Relaxed surfaces of AuPd (I41/amd)

Miller indices refer to the conventional cell with roughly a = 4.0 Å, c = 8.0 Å. A slab's termination, or an adsorbate's site, needn't be the most stable one. Unless it was free, the lattice is the bulk crystal's, which may come from another functional.

A (112) slab (14 Au and 14 Pd atoms), relaxed in r2SCAN:
28
Lattice="4.929 0 0 0 5.6647 0 0 0 28.1882" pbc="T T F"
Au 2.464 1.422 7.094
Au 4.928 5.659 7.094
Pd 0.009 2.831 7.168
Pd 2.474 4.25 7.168
Pd 3.307 0.005 9.454
Pd 0.843 1.411 9.454
Au 3.302 2.828 9.46
Au 0.837 4.253 9.46
Au 1.677 0.001 11.774
Au 4.141 1.416 11.774
Pd 1.674 2.832 11.777
Pd 4.138 4.249 11.777
Pd 0.046 0.001 14.094
Pd 2.511 1.415 14.094
Au 0.046 2.833 14.094
Au 2.511 4.248 14.094
Au 3.345 0.001 16.414
Au 0.881 1.416 16.414
Pd 3.348 2.832 16.411
Pd 0.884 4.249 16.411
Pd 1.715 0.005 18.734
Pd 4.179 1.411 18.734
Au 1.72 2.828 18.728
Au 4.185 4.253 18.728
Pd 0.083 2.831 21.021
Pd 2.548 4.25 21.021
Au 2.558 1.422 21.094
Au 0.094 5.659 21.094

A (001) slab (8 Au and 8 Pd atoms), relaxed in r2SCAN:
16
Lattice="4.0055 0 0 0 4.0055 0 0 0 28.3991" pbc="T T F"
Au 0 0 7.132
Pd 2.003 2.003 7.204
Pd 2.003 0 9.162
Au 0 2.003 9.164
Pd 0 0 11.178
Au 2.003 2.003 11.178
Au 2.003 0 13.192
Pd 0 2.003 13.191
Au 0 0 15.207
Pd 2.003 2.003 15.208
Pd 2.003 0 17.221
Au 0 2.003 17.221
Pd 0 0 19.237
Au 2.003 2.003 19.235
Pd 0 2.003 21.195
Au 2.003 0 21.267

A (111) slab (16 Au and 16 Pd atoms), relaxed in r2SCAN:
32
Lattice="5.6647 0 0 -2.8323 8.5508 0 0 0 24.3017" pbc="T T F"
Au 4.273 2.266 7.226
Pd 1.426 2.253 7.278
Au 2.85 8.472 7.787
Pd 0.013 8.506 7.88
Au 1.409 6.171 8.402
Pd -1.403 6.207 8.5
Au 2.843 3.861 9.033
Pd 0.005 3.853 9.082
Au 1.419 1.44 9.86
Pd 4.253 1.451 9.854
Au 0.007 7.6 10.516
Pd 2.829 7.606 10.489
Au -1.418 5.234 11.143
Pd 1.42 5.233 11.105
Au -0.001 2.881 11.807
Pd 2.836 2.881 11.801
Pd 1.413 0.483 12.501
Au 4.25 0.483 12.495
Pd -0.004 6.682 13.196
Au 2.834 6.681 13.159
Pd -1.412 4.309 13.813
Au 1.409 4.315 13.785
Pd -0.004 1.913 14.447
Au 2.829 1.924 14.441
Pd 1.412 8.062 15.219
Au -1.427 8.053 15.269
Pd 2.819 5.708 15.801
Au 0.007 5.744 15.9
Pd 1.403 3.409 16.421
Au 4.231 3.443 16.514
Pd 2.823 1.111 17.023
Au -0.024 1.098 17.076

A (213) slab (14 Au and 14 Pd atoms), relaxed in r2SCAN:
28
Lattice="4.929 0 0 1.6275 8.8075 0 0 0 24.3434" pbc="T T F"
Au 2.456 1.476 7.261
Pd 4.924 2.769 7.629
Pd 2.47 4.139 7.951
Au 4.923 5.488 8.216
Au 2.453 6.839 8.554
Pd 4.911 8.181 8.93
Pd 0.796 0.692 9.324
Au 3.304 2.098 9.809
Au 0.848 3.487 10.155
Pd 3.313 4.867 10.512
Pd 5.768 6.233 10.847
Au 3.3 7.582 11.217
Au 4.14 0.124 11.602
Pd 1.667 1.5 11.981
Pd 4.145 2.891 12.363
Au 1.673 4.267 12.741
Au 4.14 5.616 13.126
Pd 1.672 6.965 13.497
Pd 4.127 8.331 13.832
Au 4.965 0.904 14.188
Au 2.508 2.293 14.534
Pd 5.017 3.699 15.019
Pd 2.529 5.017 15.413
Au 4.987 6.36 15.79
Au 2.517 7.711 16.127
Pd 3.342 0.251 16.392
Pd 0.888 1.622 16.715
Au 3.356 2.915 17.083
